Relaxed structures: SrAl2Te4

In SrAl2Te4, one Al atom in 8 (site 2 of 2) was replaced by Mg or Pb. All runs used one cell of 28 atoms, in which the atoms and the lattice relaxed.

SrAl2Te4 (P4/nbm), relaxed in r2SCAN (VASP):
{"group": "P4/nbm", "origin": 2, "cell": {"a": 8.386, "c": 6.736}, "sites": [["Al", "2c", 0.25, 0.75, 0], ["Al", "2d", 0.25, 0.75, 0.5], ["Sr", "2a", 0.25, 0.25, 0], ["Te", "8m", 0.079, 0.579, 0.2488]]}

SrAl2Te4 (P4/nbm), relaxed in MS-B86bl (VASP):
{"group": "P4/nbm", "origin": 2, "cell": {"a": 8.472, "c": 6.77}, "sites": [["Al", "2c", 0.25, 0.75, 0], ["Al", "2d", 0.25, 0.75, 0.5], ["Sr", "2a", 0.25, 0.25, 0], ["Te", "8m", 0.0798, 0.5798, 0.2481]]}

Mg substituting for Al (site 2 of 2) in SrAl2Te4 (P4/nbm), 1 in 8, relaxed in r2SCAN (VASP):
{"group": "I-4m2", "cell": {"a": 11.791, "c": 13.707}, "sites": [["Al", "2a", 0, 0, 0], ["Al", "2b", 0, 0, 0.5], ["Al", "2d", 0, 0.5, 0.75], ["Al", "4e", 0, 0, 0.2468], ["Al", "4f", 0, 0.5, 0.501], ["Mg", "2c", 0, 0.5, 0.25], ["Sr", "8g", 0.2482, 0.2482, 0.5], ["Te", "8i", 0, 0.1687, 0.6266], ["Te", "8i", 0, 0.1718, 0.123], ["Te", "8i", 0, 0.3238, 0.3852], ["Te", "8i", 0, 0.3287, 0.8741]]}

Mg substituting for Al (site 2 of 2) in SrAl2Te4 (P4/nbm), 1 in 8, relaxed in PBEsol (Quantum ESPRESSO):
{"group": "I-4m2", "cell": {"a": 11.507, "c": 13.514}, "sites": [["Al", "2a", 0, 0, 0], ["Al", "2b", 0, 0, 0.5], ["Al", "2d", 0, 0.5, 0.75], ["Al", "4e", 0, 0, 0.2468], ["Al", "4f", 0, 0.5, 0.0002], ["Mg", "2c", 0, 0.5, 0.25], ["Sr", "8g", 0.2485, 0.2485, 0.5], ["Te", "8i", 0, 0.1749, 0.6272], ["Te", "8i", 0, 0.1781, 0.1234], ["Te", "8i", 0, 0.3172, 0.3838], ["Te", "8i", 0, 0.3228, 0.8741]]}

Mg substituting for Al (site 2 of 2) in SrAl2Te4 (P4/nbm), 1 in 8, relaxed in MS-B86bl (VASP):
{"group": "I-4m2", "cell": {"a": 11.911, "c": 13.789}, "sites": [["Al", "2a", 0, 0, 0], ["Al", "2b", 0, 0, 0.5], ["Al", "2d", 0, 0.5, 0.75], ["Al", "4e", 0, 0, 0.2467], ["Al", "4f", 0, 0.5, 0.5021], ["Mg", "2c", 0, 0.5, 0.25], ["Sr", "8g", 0.2482, 0.2482, 0.5], ["Te", "8i", 0, 0.1677, 0.6262], ["Te", "8i", 0, 0.1709, 0.1226], ["Te", "8i", 0, 0.3243, 0.3867], ["Te", "8i", 0, 0.3293, 0.8739]]}

Pb substituting for Al (site 2 of 2) in SrAl2Te4 (P4/nbm), 1 in 8, relaxed in r2SCAN (VASP):
{"group": "I-4m2", "cell": {"a": 11.899, "c": 13.802}, "sites": [["Al", "2a", 0, 0, 0], ["Al", "2b", 0, 0, 0.5], ["Al", "2d", 0, 0.5, 0.75], ["Al", "4e", 0, 0, 0.2487], ["Al", "4f", 0, 0.5, 0.5098], ["Pb", "2c", 0, 0.5, 0.25], ["Sr", "8g", 0.2483, 0.2483, 0], ["Te", "8i", 0, 0.1681, 0.6249], ["Te", "8i", 0, 0.1701, 0.1235], ["Te", "8i", 0, 0.3192, 0.3981], ["Te", "8i", 0, 0.3278, 0.8715]]}

Pb substituting for Al (site 2 of 2) in SrAl2Te4 (P4/nbm), 1 in 8, relaxed in PBEsol (Quantum ESPRESSO):
{"group": "I-4m2", "cell": {"a": 11.618, "c": 13.611}, "sites": [["Al", "2a", 0, 0, 0], ["Al", "2b", 0, 0, 0.5], ["Al", "2d", 0, 0.5, 0.75], ["Al", "4e", 0, 0, 0.2489], ["Al", "4f", 0, 0.5, 0.5086], ["Pb", "2c", 0, 0.5, 0.25], ["Sr", "8g", 0.2478, 0.2478, 0], ["Te", "8i", 0, 0.1743, 0.6248], ["Te", "8i", 0, 0.1759, 0.1238], ["Te", "8i", 0, 0.3132, 0.3965], ["Te", "8i", 0, 0.3221, 0.8717]]}

Pb substituting for Al (site 2 of 2) in SrAl2Te4 (P4/nbm), 1 in 8, relaxed in MS-B86bl (VASP):
{"group": "I-4m2", "cell": {"a": 12.03, "c": 13.847}, "sites": [["Al", "2a", 0, 0, 0], ["Al", "2b", 0, 0, 0.5], ["Al", "2d", 0, 0.5, 0.75], ["Al", "4e", 0, 0, 0.2491], ["Al", "4f", 0, 0.5, 0.5091], ["Pb", "2c", 0, 0.5, 0.25], ["Sr", "8g", 0.2485, 0.2485, 0], ["Te", "8i", 0, 0.1676, 0.6239], ["Te", "8i", 0, 0.1688, 0.1232], ["Te", "8i", 0, 0.3199, 0.3983], ["Te", "8i", 0, 0.3289, 0.8721]]}
